Relaxed crystal structures

BaPd3S (Pm-3m), relaxed in r2SCAN:
{"group": "Pm-3m", "cell": {"a": 4.719}, "sites": [["Ba", "1a", 0, 0, 0], ["S", "1b", 0.5, 0.5, 0.5], ["Pd", "3c", 0, 0.5, 0.5]]}

SrPd3S4 (Pm-3n), relaxed in r2SCAN:
{"group": "Pm-3n", "cell": {"a": 6.744}, "sites": [["Sr", "2a", 0, 0, 0], ["Pd", "6d", 0.25, 0.5, 0], ["S", "8e", 0.25, 0.25, 0.25]]}

La2Pd2S (P-3m1), relaxed in r2SCAN:
{"group": "P-3m1", "cell": {"a": 4.162, "c": 8.598}, "sites": [["S", "1a", 0, 0, 0], ["La", "2d", "1/3", "2/3", 0.2202], ["Pd", "2d", "1/3", "2/3", 0.5847]]}

MgPdS (F-43m), relaxed in r2SCAN:
{"group": "F-43m", "cell": {"a": 5.987}, "sites": [["S", "4a", 0, 0, 0], ["Pd", "4b", 0.5, 0.5, 0.5], ["Mg", "4c", 0.25, 0.25, 0.25]]}
